Relaxed structures: Cmcm CaAg(111) on Fm-3m Cu(110)

2 cells of CaAg(111) on 8 of Cu(110), with [10-1] along [1-1-1]; the film is strained by +2.4% and −2.1% in the plane and −0.1% along its normal. The learned potential PET-MAD placed the film on the substrate, for up to three pairs of terminations. DFT then relaxed up to 6 Å on each side of the interface, with the rest of the substrate held and the rest of the film rigid, and the same atoms of each slab alone.

The interface (16 Ag, 16 Ca and 80 Cu atoms), relaxed in r2SCAN+rVV10:
112
Lattice="5.0479 3.5694 0 -5.0479 10.7081 0 0 0 35.84" pbc="T T F"
Cu 1.266 1.783 6.77
Cu -1.258 5.352 6.77
Cu 1.266 5.352 6.77
Cu 3.789 5.352 6.77
Cu -3.782 8.922 6.77
Cu -1.258 8.921 6.77
Cu 1.266 8.921 6.77
Cu -1.258 12.491 6.77
Cu 0.004 3.568 7.905
Cu 2.528 3.568 7.905
Cu -2.52 7.137 7.905
Cu 0.004 7.137 7.905
Cu 2.528 7.137 7.905
Cu -5.044 10.706 7.905
Cu -2.52 10.706 7.905
Cu 0.004 10.706 7.905
Cu 1.267 1.785 9.203
Cu -1.257 5.354 9.203
Cu 1.267 5.354 9.203
Cu 3.791 5.354 9.203
Cu -3.781 8.924 9.203
Cu -1.257 8.924 9.203
Cu 1.267 8.924 9.203
Cu -1.257 12.493 9.203
Cu 0.001 0 10.438
Cu 0.001 3.569 10.438
Cu 2.525 3.569 10.438
Cu -2.523 7.139 10.438
Cu 0.001 7.139 10.438
Cu 2.525 7.139 10.438
Cu -2.523 10.708 10.438
Cu 0.001 10.708 10.438
Cu 1.262 1.785 11.676
Cu -1.262 5.354 11.676
Cu 1.262 5.354 11.676
Cu 3.786 5.354 11.676
Cu -3.786 8.924 11.676
Cu -1.262 8.924 11.676
Cu 1.262 8.924 11.676
Cu -1.262 12.493 11.676
Cu 2.518 3.587 12.94
Cu 5.037 3.589 12.921
Cu -2.515 7.119 12.938
Cu -2.526 10.715 12.915
Cu 0.007 10.696 12.918
Cu -0.002 3.578 12.97
Cu 0.001 7.129 12.959
Cu 2.52 7.14 12.971
Cu -3.782 8.928 14.13
Cu 1.241 1.793 14.201
Cu -1.257 5.335 14.249
Cu 1.254 5.359 14.25
Cu 3.765 5.384 14.236
Cu -1.245 8.931 14.178
Cu 1.279 8.91 14.236
Cu -1.272 12.491 14.154
Cu 2.488 3.56 15.421
Cu 4.992 3.569 15.38
Cu -2.482 7.165 15.417
Cu -2.537 10.703 15.381
Cu 0.047 10.732 15.389
Cu -0.02 3.557 15.54
Cu 0.022 7.147 15.474
Cu 2.518 7.139 15.564
Cu -3.78 8.997 16.566
Cu -1.348 12.394 16.622
Cu -1.132 9.046 16.677
Cu 1.169 1.673 16.755
Cu 1.232 5.329 16.833
Cu 3.738 5.307 16.83
Cu -1.263 5.388 16.826
Cu 1.346 9.011 16.838
Cu 2.435 3.416 17.822
Cu -2.484 7.47 17.821
Cu -0.1 14.082 17.802
Cu 0.003 7.231 17.905
Cu -2.518 10.59 17.946
Cu 0.101 10.886 17.886
Cu -0.053 3.544 18.072
Cu 2.522 7.078 18.091
Ag -1.342 12.542 19.471
Ca -1.912 5.88 19.822
Ca 0.834 1.15 19.907
Ag -3.645 8.738 19.868
Ag 0.978 7.145 20.237
Ca -0.714 9.568 20.217
Ca 2.034 4.5 20.288
Ag -1.092 3.261 20.61
Ag -2.759 10.574 22.315
Ag -0.152 5.372 22.386
Ca -0.63 12.914 22.491
Ca 1.922 7.677 22.922
Ca -2.196 7.705 23.244
Ca 0.398 2.373 23.349
Ag 2.503 4.69 23.405
Ag -0.145 10.033 23.444
Ag 3.123 6.643 25.387
Ag 0.599 11.997 25.387
Ca 0.152 5.423 25.596
Ca -2.372 10.777 25.596
Ca 3.709 3.686 26.227
Ca 1.186 9.04 26.227
Ag 0.731 2.477 26.438
Ag -1.793 7.831 26.438
Ag 1.433 4.512 28.327
Ag -1.09 9.866 28.327
Ca -1.552 3.293 28.491
Ca -4.076 8.647 28.491
Ca 2.017 1.546 29.101
Ca -0.508 6.9 29.101
Ag 4.111 3.904 29.185
Ag 1.587 9.258 29.185

The strained slab of Cmcm CaAg(111) alone (16 Ag and 16 Ca atoms), relaxed in r2SCAN+rVV10:
32
Lattice="5.0479 3.5694 0 -5.0479 10.7081 0 0 0 23.04" pbc="T T F"
Ca 1.088 0.812 6.834
Ca -1.441 6.164 6.831
Ag 1.521 7.377 6.795
Ag -0.997 12.734 6.789
Ca 2.151 4.427 7.488
Ca -0.376 9.779 7.49
Ag -0.86 3.216 7.663
Ag -3.384 8.569 7.663
Ag -0.153 5.25 9.512
Ag -2.681 10.6 9.516
Ca 1.905 7.617 9.738
Ca -0.623 12.969 9.735
Ca 0.404 2.303 10.381
Ca -2.119 7.656 10.381
Ag 2.47 4.684 10.581
Ag -0.055 10.038 10.581
Ag 3.177 6.695 12.46
Ag 0.653 12.049 12.46
Ca 0.207 5.475 12.668
Ca -2.317 10.829 12.668
Ca 3.764 3.738 13.299
Ca 1.24 9.092 13.299
Ag 0.785 2.529 13.511
Ag -1.739 7.883 13.511
Ag 1.488 4.564 15.4
Ag -1.036 9.918 15.4
Ca -1.497 3.345 15.563
Ca -4.021 8.699 15.563
Ca 2.071 1.598 16.174
Ca -0.453 6.952 16.174
Ag 4.166 3.956 16.258
Ag 1.642 9.311 16.258
